Relaxed structures: Fm-3m SrS(100) on Fm-3m PbTe(100)

5 cells of SrS(100) on 4 of PbTe(100), with [031] along [011]; the film is strained by −3.4% and −3.4% in the plane and +1.2% along its normal. The learned potential PET-MAD placed the film on the substrate, for up to three pairs of terminations. DFT then relaxed up to 6 Å on each side of the interface, with the rest of the substrate held and the rest of the film rigid, and the same atoms of each slab alone.

The interface (28 Pb, 30 S, 30 Sr and 28 Te atoms), relaxed in r2SCAN+rVV10:
116
Lattice="9.2034 0 0 0 9.2034 0 0 0 51.2" pbc="T T F"
Te 2.296 2.303 6.545
Te 6.898 2.303 6.545
Te 2.296 6.905 6.545
Te 6.898 6.905 6.545
Pb 4.596 0.011 6.695
Pb 9.198 0.011 6.695
Pb 4.596 4.613 6.695
Pb 9.198 4.613 6.695
Pb 2.304 2.302 9.667
Pb 6.905 2.302 9.667
Pb 2.304 6.903 9.667
Pb 6.905 6.903 9.667
Te 0 4.597 9.767
Te 4.601 4.597 9.767
Te 0 9.199 9.767
Te 4.601 9.199 9.767
Pb 0 0 13.06
Pb 4.602 0 13.06
Te 2.301 2.301 13.06
Te 6.902 2.301 13.06
Pb 0 4.602 13.06
Pb 4.602 4.602 13.06
Te 2.301 6.902 13.06
Te 6.902 6.902 13.06
Te 0 0 16.314
Te 4.602 0 16.314
Pb 2.301 2.301 16.314
Pb 6.902 2.301 16.314
Te 0 4.602 16.314
Te 4.602 4.602 16.314
Pb 2.301 6.902 16.314
Pb 6.902 6.902 16.314
Pb 0 0 19.568
Pb 4.602 0 19.568
Te 2.301 2.301 19.568
Te 6.902 2.301 19.568
Pb 0 4.602 19.568
Pb 4.602 4.602 19.568
Te 2.301 6.902 19.568
Te 6.902 6.902 19.568
Te 4.599 4.586 22.816
Pb 2.344 2.31 22.894
Pb 6.876 2.331 22.884
Te 9.198 4.586 22.875
Pb 2.324 6.84 22.905
Pb 6.852 6.863 22.896
Te 4.599 9.187 22.875
Te 9.201 9.187 22.861
Pb 0.011 9.202 25.85
Pb 9.191 4.611 25.932
Pb 4.63 9.2 25.933
Te 2.323 2.27 26.027
Te 6.915 2.307 26.022
Te 2.283 6.855 26.033
Te 6.873 6.902 26.029
Pb 4.589 4.567 26.212
S 4.554 4.484 29.166
Sr 3.584 1.712 29.421
Sr 7.321 3.513 29.417
Sr 1.784 5.437 29.424
Sr 5.509 7.25 29.419
S 6.361 0.773 29.507
S 0.843 2.656 29.524
S 8.256 6.286 29.517
S 2.732 8.185 29.535
Sr 9.148 9.072 29.558
Sr 6.374 0.785 32.481
S 3.624 1.739 32.471
Sr 0.858 2.647 32.486
S 7.286 3.549 32.471
Sr 4.55 4.476 32.477
S 1.812 5.399 32.471
Sr 8.239 6.3 32.484
S 5.475 7.214 32.47
Sr 2.721 8.166 32.489
S 9.147 9.075 32.517
S 6.389 0.793 35.521
Sr 3.628 1.713 35.521
S 0.867 2.633 35.521
Sr 7.309 3.554 35.521
S 4.548 4.474 35.521
Sr 1.787 5.394 35.521
S 8.23 6.315 35.521
Sr 5.469 7.235 35.521
S 2.708 8.155 35.521
Sr 9.15 9.076 35.521
Sr 6.389 0.793 38.57
S 3.628 1.713 38.57
Sr 0.867 2.633 38.57
S 7.309 3.554 38.57
Sr 4.548 4.474 38.57
S 1.787 5.394 38.57
Sr 8.23 6.315 38.57
S 5.469 7.235 38.57
Sr 2.708 8.155 38.57
S 9.15 9.076 38.57
S 6.394 0.795 41.604
Sr 3.632 1.714 41.622
S 0.872 2.636 41.604
Sr 7.314 3.555 41.622
S 4.553 4.477 41.604
Sr 1.792 5.395 41.622
S 8.235 6.317 41.604
Sr 5.473 7.236 41.622
S 2.712 8.158 41.604
Sr 9.155 9.077 41.622
Sr 6.396 0.792 44.602
S 3.635 1.714 44.647
Sr 0.873 2.633 44.602
S 7.316 3.554 44.647
Sr 4.555 4.473 44.602
S 1.794 5.395 44.647
Sr 8.236 6.314 44.602
S 5.476 7.236 44.647
Sr 2.714 8.155 44.602
S 9.157 9.076 44.647

The strained slab of Fm-3m SrS(100) alone (30 S and 30 Sr atoms), relaxed in r2SCAN+rVV10:
60
Lattice="9.2034 0 0 0 9.2034 0 0 0 28.8" pbc="T T F"
S 6.391 0.785 6.8
Sr 3.63 1.705 6.846
S 0.869 2.626 6.8
Sr 7.312 3.545 6.846
S 4.551 4.466 6.8
Sr 1.79 5.386 6.846
S 8.232 6.307 6.8
Sr 5.471 7.227 6.846
S 2.71 8.148 6.8
Sr 9.152 9.068 6.846
Sr 6.388 0.786 9.823
S 3.626 1.707 9.842
Sr 0.866 2.626 9.823
S 7.307 3.548 9.842
Sr 4.547 4.467 9.823
S 1.785 5.388 9.842
Sr 8.228 6.308 9.823
S 5.467 7.229 9.842
Sr 2.706 8.148 9.823
S 9.148 9.07 9.842
S 6.386 0.786 12.875
Sr 3.625 1.707 12.875
S 0.864 2.627 12.875
Sr 7.306 3.547 12.875
S 4.545 4.468 12.875
Sr 1.784 5.388 12.875
S 8.226 6.308 12.875
Sr 5.465 7.229 12.875
S 2.704 8.149 12.875
Sr 9.147 9.069 12.875
Sr 6.386 0.786 15.924
S 3.625 1.707 15.924
Sr 0.864 2.627 15.924
S 7.306 3.547 15.924
Sr 4.545 4.468 15.924
S 1.784 5.388 15.924
Sr 8.226 6.308 15.924
S 5.465 7.229 15.924
Sr 2.704 8.149 15.924
S 9.147 9.069 15.924
S 6.39 0.789 18.958
Sr 3.629 1.708 18.976
S 0.868 2.63 18.958
Sr 7.31 3.548 18.976
S 4.55 4.47 18.958
Sr 1.788 5.389 18.976
S 8.231 6.311 18.958
Sr 5.47 7.23 18.976
S 2.709 8.152 18.958
Sr 9.151 9.07 18.976
Sr 6.392 0.786 21.955
S 3.631 1.707 22.001
Sr 0.87 2.626 21.955
S 7.313 3.548 22.001
Sr 4.551 4.467 21.955
S 1.791 5.388 22.001
Sr 8.233 6.308 21.955
S 5.472 7.229 22.001
Sr 2.711 8.148 21.955
S 9.153 9.07 22.001
